Relaxed structures: C2/c V2Se9(110) on C2/m Al2O3(100)

1 cell of V2Se9(110) on 4 of Al2O3(100), with [001] along [021]; the film is strained by +0.5% and −2.8% in the plane and +0.8% along its normal. The learned potential PET-MAD placed the film on the substrate, for up to three pairs of terminations. DFT then relaxed up to 6 Å on each side of the interface, with the rest of the substrate held and the rest of the film rigid, and the same atoms of each slab alone.

The interface (64 Al, 96 O, 54 Se and 12 V atoms), relaxed in r2SCAN+rVV10:
226
Lattice="5.8057 5.6097 0 -5.8057 5.6097 0 0 0 60.48" pbc="T T F"
O -4.355 4.311 6.579
O -1.452 4.311 6.579
O 1.451 4.311 6.579
O 4.354 4.311 6.579
O -4.354 6.749 6.554
O -1.451 6.749 6.554
O 1.452 6.749 6.554
O 4.355 6.749 6.554
Al -2.903 5.534 6.813
Al 0 5.534 6.813
Al 2.903 5.534 6.813
Al 0 11.144 6.813
Al -1.451 2.719 7.393
Al 1.452 2.719 7.393
Al -1.451 8.329 7.393
Al 1.452 8.329 7.393
O 0.001 2.703 8.408
O -2.902 8.312 8.408
O 0.001 8.312 8.408
O 2.903 8.312 8.408
O -2.902 5.559 8.632
O 0.001 5.559 8.632
O 2.904 5.559 8.632
O 0.001 11.168 8.632
Al -4.354 5.522 9.598
Al -1.451 5.522 9.598
Al 1.452 5.522 9.598
Al 4.355 5.522 9.598
Al 0.001 2.798 10.289
Al -2.902 8.408 10.289
Al 0.001 8.408 10.289
Al 2.904 8.408 10.289
O -1.451 3.965 10.382
O 1.452 3.965 10.382
O -1.451 9.575 10.382
O 1.452 9.575 10.382
O -1.451 1.454 10.487
O 1.452 1.454 10.487
O -1.451 7.064 10.487
O 1.452 7.064 10.487
O 0 2.636 12.235
O -2.903 8.245 12.235
O 0 8.245 12.235
O 2.903 8.245 12.235
O 0 0.106 12.364
O -2.903 5.715 12.364
O 0 5.715 12.364
O 2.903 5.715 12.364
Al -4.354 6.894 12.405
Al -1.451 6.894 12.405
Al 1.451 6.894 12.405
Al 4.354 6.894 12.405
Al -2.903 4.162 13.173
Al 0 4.162 13.173
Al 2.903 4.162 13.173
Al 0 9.772 13.173
O -1.451 4.113 14.155
O 1.451 4.113 14.155
O -1.451 9.723 14.155
O 1.451 9.723 14.155
O -1.451 1.406 14.264
O 1.451 1.406 14.264
O -1.451 7.016 14.264
O 1.451 7.016 14.264
Al 0 1.357 15.246
Al -2.903 6.966 15.246
Al 0 6.966 15.246
Al 2.903 6.966 15.246
Al -4.354 4.235 16.014
Al -1.451 4.235 16.014
Al 1.451 4.235 16.014
Al 4.354 4.235 16.014
O -2.903 5.413 16.056
O 0 5.413 16.056
O 2.903 5.413 16.056
O 0 11.023 16.056
O -2.903 2.883 16.184
O 0 2.883 16.184
O 2.903 2.883 16.184
O 0 8.493 16.184
O -1.451 4.061 17.937
O 1.451 4.061 17.937
O -1.451 9.671 17.937
O 1.451 9.671 17.937
O -1.451 1.531 18.065
O 1.451 1.531 18.065
Al 0 2.709 18.107
O -1.451 7.141 18.065
O 1.451 7.141 18.065
Al -2.903 8.319 18.107
Al 0 8.319 18.107
Al 2.903 8.319 18.107
Al -4.354 5.587 18.875
Al -1.451 5.587 18.875
Al 1.451 5.587 18.875
Al 4.354 5.587 18.875
O -2.903 5.538 19.857
O 0 5.538 19.857
O 2.903 5.538 19.857
O 0 11.148 19.857
O -2.903 2.831 19.966
O 0 2.831 19.966
O 2.903 2.831 19.966
O 0 8.441 19.966
Al -1.451 2.782 20.948
Al 1.451 2.782 20.948
Al -1.451 8.392 20.948
Al 1.451 8.392 20.948
Al 0 0.05 21.716
Al -2.903 5.66 21.716
Al 0 5.66 21.716
Al 2.903 5.66 21.716
O -4.354 6.838 21.758
O -1.451 6.838 21.758
O 1.451 6.838 21.758
O 4.354 6.838 21.758
O -4.354 4.308 21.886
O -1.451 4.308 21.886
O 1.451 4.308 21.886
O 4.354 4.308 21.886
O -2.901 5.481 23.638
O -0.001 5.479 23.638
O 2.908 5.487 23.646
O -0.002 11.099 23.646
O -2.898 2.966 23.763
O -0.002 2.967 23.764
O 2.905 2.975 23.752
Al -1.45 4.136 23.833
Al 1.451 4.139 23.831
O 0 8.584 23.75
Al 1.454 9.748 23.828
Al -1.45 9.755 23.83
Al -2.902 7.024 24.524
Al -0.001 7.024 24.521
Al -0.007 1.413 24.559
Al 2.916 7.021 24.557
O -4.344 6.984 25.502
O -1.451 6.987 25.495
O 1.444 6.981 25.494
O 4.356 6.979 25.546
O -4.351 4.235 25.703
O -1.449 4.239 25.718
O 1.451 4.232 25.71
O 4.355 4.229 25.716
Al -2.905 4.217 26.721
Al 0.003 4.215 26.726
Al 2.9 4.204 26.72
Al 0.007 9.821 26.712
Al -4.346 7.008 27.316
Al -1.45 7.002 27.31
Al 1.444 7.007 27.303
Al -1.444 1.4 27.401
O 0.024 2.629 27.534
O -0.001 8.237 27.542
O 2.873 8.24 27.522
O 0.036 0.16 27.575
O -2.896 5.789 27.575
O -0.004 5.79 27.577
O 2.872 5.772 27.565
O -2.893 8.233 27.552
Se 4.001 6.915 30.068
Se -0.984 9.286 30.466
Se -0.17 2.646 30.97
V 0.012 0.29 31.39
Se -4.074 4.164 31.513
Se 3.031 3.464 31.978
Se -3.551 6.543 32.123
Se -0.722 6.253 32.2
Se 1.507 6.841 32.467
V -0.318 8.681 32.788
Se 4.908 5.59 33.43
Se -1.413 3.015 34.44
Se 0.973 3.963 34.476
V 0.285 6.432 34.555
Se -1.347 8.262 35.048
Se 0.879 8.863 35.059
Se -1.903 5.15 35.292
Se 2.536 5.824 35.51
Se 0.557 1.161 36.56
V -0.323 3.535 36.658
Se 0.762 5.91 37.049
Se -2.393 2.694 37.753
Se 1.763 2.692 37.766
Se 4.417 5.092 38.487
V -0.308 1.854 38.862
Se -1.194 4.23 38.96
Se 2.728 5.152 40.106
Se -4.535 5.819 40.172
Se -1.411 7.753 40.358
Se 0.81 8.274 40.407
V -0.828 10.112 41.01
Se 0.831 2.343 41.073
Se 4.265 7.01 41.097
Se 0.351 5.44 42.536
Se -2.029 4.5 42.561
V -0.347 7.946 42.635
Se 3.822 4.178 43.235
Se 0.238 10.306 43.289
Se -2.456 6.636 43.463
Se 1.896 7.282 43.553
Se -0.013 2.611 44.672
V -0.892 4.985 44.77
Se 0.192 7.36 45.161
Se -2.962 4.144 45.864
Se 1.194 4.143 45.877
Se 3.848 6.542 46.598
V -0.877 3.304 46.973
Se -1.764 5.681 47.071
Se 2.158 6.602 48.217
Se 0.701 1.659 48.284
Se 0.201 9.742 48.47
Se -2.017 9.15 48.574
V 4.396 5.953 49.117
Se -2.105 2.846 49.192
Se 0.279 3.773 49.22
Se -0.031 6.823 50.354
V -0.824 9.434 50.755
Se -3.244 5.914 51.119
Se 3.231 5.612 51.313
Se -0.347 0.587 51.382
Se 1.598 8.973 51.574
Se -2.902 8.165 51.912
V -1.143 6.51 52.304
Se -1.06 4.163 52.869
Se -0.16 8.802 53.128
Se 0.296 5.622 54.02

The strained slab of C2/c V2Se9(110) alone (54 Se and 12 V atoms), relaxed in r2SCAN+rVV10:
66
Lattice="5.8057 5.6097 0 -5.8057 5.6097 0 0 0 38.4" pbc="T T F"
Se 4.306 6.552 6.994
Se -1 9.079 7.842
Se -0.225 2.469 8.155
V -0.025 0.124 8.692
Se -4.057 4.086 9.059
Se 3.024 3.341 9.383
Se -0.801 6.145 9.612
Se -3.704 6.418 9.752
Se 1.438 6.725 9.763
V -0.371 8.55 10.209
Se 4.705 5.47 10.678
Se -1.43 2.907 11.78
Se 0.958 3.874 11.822
V 0.258 6.354 11.908
Se 0.834 8.773 12.447
Se -1.388 8.164 12.47
Se -1.914 5.033 12.664
Se 2.509 5.734 12.857
Se 0.536 1.045 13.909
V -0.343 3.418 14.008
Se 0.741 5.794 14.398
Se -2.413 2.578 15.102
Se 1.743 2.576 15.115
Se 4.397 4.975 15.836
V -0.328 1.738 16.211
Se -1.215 4.114 16.309
Se 2.707 5.035 17.455
Se -4.556 5.702 17.521
Se -1.431 7.636 17.707
Se 0.79 8.158 17.756
Se 0.811 2.227 18.422
Se 4.245 6.894 18.446
V -0.848 9.996 18.359
Se -2.05 4.384 19.91
Se 0.331 5.323 19.885
V -0.367 7.83 19.984
Se 3.802 4.061 20.584
Se 0.217 10.19 20.638
Se -2.476 6.52 20.812
Se 1.876 7.166 20.902
Se -0.033 2.495 22.021
V -0.913 4.869 22.119
Se 0.172 7.244 22.51
Se -2.983 4.028 23.213
Se 1.173 4.026 23.226
Se 3.827 6.426 23.947
V -0.898 3.188 24.322
Se -1.784 5.564 24.421
Se 0.68 1.543 25.633
Se 2.138 6.485 25.566
Se 0.181 9.626 25.819
Se -2.037 9.034 25.923
Se -2.125 2.729 26.541
V 4.375 5.837 26.466
Se 0.258 3.657 26.569
Se -0.052 6.707 27.703
V -0.845 9.318 28.104
Se -3.264 5.798 28.468
Se -0.367 0.471 28.731
Se 3.211 5.496 28.662
Se 1.578 8.857 28.923
Se -2.922 8.049 29.262
V -1.164 6.394 29.653
Se -1.081 4.046 30.218
Se -0.181 8.685 30.477
Se 0.276 5.506 31.369
